Relaxed point defects in Zn2TaVLa4O12 (P-1)

Each is one defect in a periodic cell, named by the atoms that it adds and removes. Nearby atoms may have rearranged, and its site needn't be the most stable one. Unless it was free, the lattice is the bulk crystal's, which may come from another functional.

One Zn vacancy (La16O48Ta4V4Zn7, net moment 6 μB), relaxed in r2SCAN:
79
Lattice="-11.1695 -0.0064 -0.0003 -5.5539 -5.6662 -7.9692 -16.6723 -17.078 -7.9645" pbc="T T T"
O -27.346 -20.006 -13.891
O -21.785 -20.029 -13.902
La -24.998 -19.687 -13.865
La -19.437 -19.673 -13.853
O -23.377 -18.304 -12.299
O -28.95 -18.221 -12.28
O -23.835 -15.36 -12.274
O -18.276 -15.343 -12.268
Zn -25.047 -17.063 -11.951
Zn -19.462 -17.06 -11.95
V -22.256 -14.244 -11.955
V -27.838 -19.882 -11.946
O -26.259 -18.766 -11.627
O -20.648 -18.776 -11.633
O -21.144 -15.905 -11.621
O -15.547 -15.816 -11.602
La -22.153 -11.701 -10.098
La -16.674 -11.657 -10.088
La -22.179 -17.359 -10.035
La -27.802 -17.343 -10.05
La -25.096 -14.439 -10.036
La -19.487 -14.447 -10.047
O -22.747 -14.12 -10.01
O -17.139 -14.09 -9.999
O -24.562 -16.947 -9.916
O -18.995 -16.908 -9.876
O -13.384 -11.224 -9.886
O -18.989 -11.258 -9.822
O -26.623 -15.929 -8.365
O -20.578 -13.009 -8.352
O -14.996 -12.978 -8.358
O -15.502 -10.253 -8.355
O -15.036 -7.272 -8.407
O -9.403 -7.31 -8.397
O -21.053 -15.956 -8.306
O -21.083 -10.267 -8.344
Ta -25.057 -17.083 -7.973
Zn -22.27 -14.23 -7.966
Zn -16.685 -14.227 -7.966
Ta -19.483 -11.376 -7.959
Ta -13.896 -11.351 -7.98
Zn -16.711 -8.524 -7.968
Zn -11.126 -8.521 -7.968
Ta -8.355 -5.691 -7.957
O -23.962 -15.45 -7.58
O -18.374 -15.476 -7.574
O -17.917 -12.531 -7.567
O -12.317 -12.497 -7.625
O -12.339 -6.781 -7.593
O -6.75 -6.789 -7.582
O -18.385 -9.776 -7.529
O -12.849 -9.732 -7.539
O -14.375 -11.545 -6.055
O -14.432 -5.79 -6.114
O -8.868 -5.818 -6.051
O -19.978 -11.513 -6.016
O -10.612 -8.72 -5.952
La -16.738 -11.117 -5.882
La -11.192 -11.094 -5.897
O -16.226 -8.694 -5.925
La -8.291 -8.296 -5.866
La -13.871 -8.186 -5.775
La -5.577 -5.384 -5.848
La -11.268 -5.347 -5.838
O -12.091 -7.008 -4.349
O -17.835 -6.904 -4.33
O -7.226 -3.962 -4.32
O -12.672 -3.847 -4.311
V -11.102 -8.541 -3.992
Zn -8.349 -5.688 -3.984
V -5.596 -2.834 -3.975
O -15.196 -7.535 -3.656
O -9.472 -7.414 -3.647
O -10.033 -4.478 -3.638
O -4.607 -4.367 -3.618
La -13.997 -3.195 -2.192
La -8.407 -3.079 -2.101
O -11.642 -2.688 -2.042
O -6.086 -2.655 -2.015
